Relaxed structures: Fm-3m Ba2MgWO6(100) on F-43m ZnSe(100)

1 cell of Ba2MgWO6(100) on 2 of ZnSe(100), with [01-1] along [001]; the film is strained by −1.1% and −1.1% in the plane and +1.2% along its normal. The learned potential PET-MAD placed the film on the substrate, for up to three pairs of terminations. DFT then relaxed up to 6 Å on each side of the interface, with the rest of the substrate held and the rest of the film rigid, and the same atoms of each slab alone.

The interface (10 Ba, 5 Mg, 30 O, 14 Se, 5 W and 14 Zn atoms), relaxed in r2SCAN+rVV10:
78
Lattice="3.9914 3.9914 0 -3.9914 3.9914 0 0 0 51.84" pbc="T T F"
Zn 1.99 2.002 6.697
Se -0.246 1.996 6.82
Se 0.238 5.988 6.816
Zn -0.005 3.993 8.283
Zn 3.988 3.991 8.283
Se -2 4.002 9.712
Se 1.991 3.98 9.711
Zn -1.996 1.996 11.124
Zn 1.996 1.996 11.124
Se 0 1.996 12.535
Se 0 5.987 12.535
Zn 0 0 13.946
Zn 0 3.991 13.946
Se -1.996 3.991 15.357
Se 1.996 3.991 15.357
Zn -1.996 1.996 16.768
Zn 1.996 1.996 16.768
Se 0 1.996 18.18
Se 0 5.987 18.18
Zn -3.986 3.991 19.59
Zn 0.006 3.991 19.579
Se -1.982 3.989 20.988
Se 1.994 3.99 20.99
Zn -1.985 1.994 22.393
Zn -1.985 5.984 22.392
Se 0.01 1.815 23.84
Se 0.01 6.161 23.84
Zn 0.021 3.988 24.717
O 0.031 3.987 26.622
Ba -1.967 1.99 26.798
Ba -1.967 5.983 26.797
O -3.963 3.986 26.931
O 0.024 1.92 28.82
W -3.962 3.986 28.816
O -2.035 3.991 28.804
Mg 0.029 3.986 28.788
O 2.094 3.981 28.806
O 0.034 6.052 28.82
O -3.961 3.986 30.766
Ba -1.966 1.99 30.873
Ba -1.966 5.982 30.873
O 0.03 3.986 30.978
O 0.074 2.067 32.912
O -1.89 3.942 32.911
Mg -3.962 3.986 32.911
W 0.03 3.986 32.911
O 1.949 4.031 32.91
O -0.015 5.906 32.912
O 0.03 3.987 34.85
Ba -1.966 1.989 34.954
Ba -1.966 5.981 34.954
O -3.962 3.987 35.058
O -0.015 1.914 36.998
O 2.101 3.942 36.997
W -3.962 3.986 36.996
O -2.042 4.031 36.996
Mg 0.03 3.986 36.997
O 0.074 6.059 36.998
O -3.961 3.987 38.935
Ba -1.966 1.989 39.04
Ba -1.966 5.98 39.04
O 0.03 3.987 39.144
Mg -3.962 3.985 41.026
O 0.037 2.067 41.076
O -1.889 3.976 41.077
W 0.029 3.986 41.084
O 1.948 3.993 41.077
O 0.02 5.903 41.078
O 0.029 3.984 43.022
O -3.959 3.985 43.145
Ba -1.963 1.989 43.173
Ba -1.964 5.981 43.171
W -3.96 3.985 44.979
Mg 0.032 3.985 45.145
O 0.03 1.869 45.158
O -2.084 3.986 45.158
O 2.146 3.985 45.154
O 0.032 6.098 45.154

The strained slab of Fm-3m Ba2MgWO6(100) alone (10 Ba, 5 Mg, 30 O and 5 W atoms), relaxed in r2SCAN+rVV10:
50
Lattice="3.9914 3.9914 0 -3.9914 3.9914 0 0 0 32" pbc="T T F"
O 0.029 3.978 6.75
Ba -1.961 1.994 6.93
Ba -1.966 5.984 6.93
O -3.96 3.986 6.976
Mg 0.031 3.986 8.806
O 0.029 1.91 8.913
W -3.96 3.986 8.917
O -2.045 3.988 8.912
O 2.107 3.983 8.912
O 0.033 6.061 8.911
O -3.96 3.985 10.854
Ba -1.964 1.99 10.973
Ba -1.964 5.981 10.973
O 0.031 3.986 11.075
O 0.075 2.067 13.006
O -1.889 3.941 13.005
Mg -3.96 3.986 13.005
W 0.031 3.986 13.005
O 1.951 4.03 13.004
O -0.014 5.905 13.006
O 0.032 3.987 14.944
Ba -1.965 1.989 15.048
Ba -1.965 5.981 15.048
O -3.96 3.986 15.152
O -0.014 1.914 17.092
O 2.103 3.941 17.091
W -3.96 3.986 17.09
O -2.041 4.03 17.09
Mg 0.032 3.986 17.091
O 0.075 6.058 17.092
O -3.96 3.987 19.029
Ba -1.965 1.989 19.134
Ba -1.965 5.98 19.134
O 0.031 3.986 19.238
Mg -3.96 3.985 21.12
O 0.039 2.067 21.17
O -1.887 3.976 21.171
W 0.031 3.986 21.178
O 1.949 3.993 21.171
O 0.022 5.903 21.172
O 0.03 3.984 23.116
O -3.958 3.985 23.239
Ba -1.962 1.988 23.267
Ba -1.963 5.98 23.265
W -3.958 3.984 25.073
Mg 0.034 3.985 25.239
O 2.148 3.984 25.248
O 0.033 6.098 25.248
O 0.031 1.869 25.252
O -2.082 3.986 25.252

The interface (10 Ba, 5 Mg, 30 O, 14 Se, 5 W and 14 Zn atoms), relaxed in r2SCAN+rVV10:
78
Lattice="3.9914 3.9914 0 -3.9914 3.9914 0 0 0 51.84" pbc="T T F"
Zn 1.99 2.002 6.728
Se 0.238 5.988 6.847
Se -0.246 1.996 6.851
Zn -0.005 3.993 8.314
Zn 3.988 3.991 8.313
Se -2 4.002 9.743
Se 1.991 3.98 9.742
Zn -1.996 1.996 11.154
Zn 1.996 1.996 11.154
Se 0 1.996 12.565
Se 0 5.987 12.565
Zn 0 0 13.977
Zn 0 3.991 13.977
Se -1.996 3.991 15.388
Se 1.996 3.991 15.388
Zn -1.996 1.996 16.799
Zn 1.996 1.996 16.799
Se 0 1.996 18.21
Se 0 5.987 18.21
Zn 0.001 0.001 19.625
Zn 0.001 3.991 19.609
Se -1.982 3.999 21.026
Se 1.985 3.999 21.026
Zn -1.974 2.007 22.442
Zn 1.978 2.006 22.442
Se 0.002 1.779 23.845
Se 0.002 6.192 23.862
Zn 0.003 3.974 24.579
O 0.006 4.048 26.528
Mg 0.005 1.947 26.623
O -1.866 5.964 26.656
O 1.875 5.963 26.655
W 0.005 6.074 26.716
O 0.004 7.898 26.73
Ba -1.961 3.993 28.618
Ba 1.971 3.993 28.618
O 0.005 5.933 28.579
O 0.005 1.998 28.756
O 0.009 0.064 30.68
O -1.914 1.982 30.695
W 0.005 1.983 30.69
O 1.925 1.988 30.695
O 0.002 3.905 30.699
Mg 0.005 5.978 30.727
O 0.006 1.983 32.628
Ba -1.991 3.977 32.732
Ba 2.001 3.977 32.733
O 0.005 5.974 32.837
Mg 0.006 1.982 34.775
O 0.049 4.055 34.776
O -1.914 5.929 34.775
W 0.006 5.973 34.775
O 1.925 6.019 34.775
O -0.04 7.893 34.776
O 0.006 5.974 36.714
Ba -1.99 3.977 36.818
Ba 2.001 3.977 36.818
O 0.006 1.983 36.922
O 0.049 0.064 38.862
O -1.914 1.938 38.861
W 0.006 1.982 38.861
O 1.925 2.027 38.86
O -0.04 3.902 38.862
Mg 0.006 5.974 38.861
O 0.004 1.983 40.785
Ba -1.99 3.978 40.894
Ba 2.002 3.978 40.895
O 0.006 5.973 41.009
W 0.006 5.974 42.945
O 0.013 4.058 42.954
O -1.909 5.963 42.955
O 1.92 5.981 42.955
O -0.003 7.888 42.957
Mg 0.005 1.982 43.064
Ba -1.988 3.977 44.936
Ba 2.002 3.978 44.935
O 0.005 5.971 44.886
O 0.002 1.983 45.123

The strained slab of Fm-3m Ba2MgWO6(100) alone (10 Ba, 5 Mg, 30 O and 5 W atoms), relaxed in r2SCAN+rVV10:
50
Lattice="3.9914 3.9914 0 -3.9914 3.9914 0 0 0 32" pbc="T T F"
O 0.008 4.106 6.745
O -1.869 5.983 6.746
O 1.884 5.982 6.744
O 0.007 7.859 6.745
Mg 0.008 1.991 6.755
W 0.008 5.983 6.926
Ba -1.988 3.988 8.732
Ba 2.004 3.987 8.732
O 0.009 5.983 8.756
O 0.007 1.991 8.88
O 0.01 0.073 10.825
O -1.912 1.989 10.825
W 0.007 1.992 10.82
O 1.926 1.995 10.824
O 0.004 3.911 10.824
Mg 0.007 5.983 10.882
O 0.007 1.993 12.76
Ba -1.989 3.987 12.864
Ba 2.003 3.987 12.864
O 0.007 5.985 12.968
Mg 0.007 1.992 14.907
O 0.051 4.065 14.908
O -1.913 5.939 14.907
W 0.007 5.984 14.907
O 1.927 6.029 14.906
O -0.038 7.904 14.908
O 0.007 5.985 16.846
Ba -1.989 3.987 16.95
Ba 2.003 3.987 16.95
O 0.007 1.993 17.054
O 0.051 0.074 18.994
O -1.913 1.948 18.993
W 0.007 1.992 18.992
O 1.927 2.037 18.992
O -0.038 3.912 18.994
Mg 0.007 5.984 18.993
O 0.006 1.993 20.917
Ba -1.988 3.988 21.026
Ba 2.004 3.988 21.026
O 0.007 5.983 21.141
O 0.015 4.068 23.086
O -1.907 5.973 23.087
W 0.007 5.984 23.077
O 1.922 5.991 23.087
O -0.002 7.898 23.089
Mg 0.007 1.992 23.195
O 0.006 5.982 25.017
Ba -1.986 3.987 25.067
Ba 2.004 3.988 25.067
O 0.003 1.993 25.254

The interface (10 Ba, 5 Mg, 30 O, 14 Se, 5 W and 14 Zn atoms), relaxed in r2SCAN+rVV10:
78
Lattice="3.9914 3.9914 0 -3.9914 3.9914 0 0 0 53.76" pbc="T T F"
Zn 1.99 2.002 6.831
Se 0.238 5.988 6.95
Se -0.246 1.996 6.954
Zn -0.005 3.993 8.417
Zn 3.988 3.991 8.416
Se -2 4.002 9.846
Se 1.991 3.98 9.845
Zn -1.996 1.996 11.257
Zn 1.996 1.996 11.257
Se 0 1.996 12.668
Se 0 5.987 12.668
Zn 0 0 14.08
Zn 0 3.991 14.08
Se -1.996 3.991 15.491
Se 1.996 3.991 15.491
Zn -1.996 1.996 16.902
Zn 1.996 1.996 16.902
Se 0 1.996 18.313
Se 0 5.987 18.313
Zn 0 0.003 19.729
Zn 0 3.986 19.713
Se -1.984 3.977 21.126
Se 1.983 3.988 21.126
Zn -1.974 5.979 22.527
Zn 1.963 5.978 22.543
Se 0.003 1.768 23.92
Se -0.014 6.15 24.038
Zn -0.01 3.937 24.766
O -0.15 3.791 26.68
Ba -2.176 5.73 26.733
O -0.133 1.817 28.612
O 1.773 3.699 28.606
O -2.097 3.795 28.601
W -0.161 3.755 28.586
O -0.196 5.686 28.642
Mg -0.165 7.739 28.818
O -0.161 3.747 30.531
Ba 1.835 5.747 30.612
Ba -2.158 5.746 30.69
O -0.162 7.745 30.805
O -0.117 1.68 32.735
O -2.233 3.706 32.736
Mg -0.162 3.752 32.735
O 1.911 3.795 32.736
O -0.206 5.823 32.735
W -0.162 7.743 32.735
O -0.161 7.743 34.674
Ba -2.159 5.747 34.778
Ba 1.833 5.747 34.778
O -0.161 3.752 34.882
O -0.206 1.832 36.821
O 1.758 3.706 36.822
O -2.081 3.795 36.822
W -0.162 3.752 36.821
O -0.117 5.671 36.821
Mg -0.162 7.743 36.821
O -0.161 3.752 38.76
Ba -2.159 5.747 38.864
Ba 1.833 5.747 38.864
O -0.161 7.743 38.968
O -0.117 1.68 40.906
O -2.233 3.706 40.908
Mg -0.162 3.752 40.907
O 1.911 3.795 40.908
O -0.206 5.823 40.907
W -0.162 7.743 40.907
O -0.163 7.743 42.829
Ba -2.157 5.747 42.946
Ba 1.833 5.746 43.026
O -0.162 3.752 43.117
Mg -0.162 7.744 44.804
O -0.119 1.801 45.048
O 1.788 3.698 45.043
O -2.114 3.805 45.045
O -0.209 5.704 45.044
W -0.162 3.75 45.112
Ba -2.153 5.748 46.827
O -0.159 3.756 46.944

The strained slab of Fm-3m Ba2MgWO6(100) alone (10 Ba, 5 Mg, 30 O and 5 W atoms), relaxed in r2SCAN+rVV10:
50
Lattice="3.9914 3.9914 0 -3.9914 3.9914 0 0 0 33.6" pbc="T T F"
O -0.163 3.734 6.666
Ba -2.163 5.732 6.797
W -0.167 3.735 8.502
O -0.12 1.784 8.564
O 1.784 3.681 8.566
O -2.117 3.786 8.564
O -0.213 5.684 8.564
Mg -0.167 7.726 8.818
O -0.167 3.734 10.495
Ba 1.829 5.73 10.589
Ba -2.163 5.731 10.677
O -0.166 7.726 10.785
O -0.122 1.662 12.713
O -2.239 3.689 12.715
Mg -0.167 3.734 12.714
O 1.906 3.778 12.715
O -0.211 5.806 12.714
W -0.167 7.726 12.714
O -0.166 7.726 14.653
Ba -2.164 5.73 14.757
Ba 1.828 5.73 14.757
O -0.166 3.734 14.861
O -0.211 1.814 16.8
W -0.167 3.734 16.799
O 1.753 3.689 16.801
O -2.086 3.778 16.801
O -0.122 5.654 16.799
Mg -0.167 7.726 16.8
O -0.166 3.735 18.739
Ba -2.163 5.73 18.843
Ba 1.828 5.73 18.843
O -0.166 7.726 18.947
O -0.122 1.662 20.885
O -2.239 3.689 20.887
Mg -0.167 3.734 20.886
O 1.906 3.778 20.887
O -0.211 5.806 20.886
W -0.167 7.726 20.885
O -0.168 7.726 22.807
Ba -2.162 5.729 22.925
Ba 1.828 5.729 23.004
O -0.167 3.735 23.096
Mg -0.167 7.726 24.782
O -0.124 1.783 25.027
O 1.783 3.68 25.022
O -2.119 3.787 25.023
O -0.213 5.686 25.023
W -0.167 3.733 25.091
Ba -2.158 5.731 26.806
O -0.164 3.739 26.923
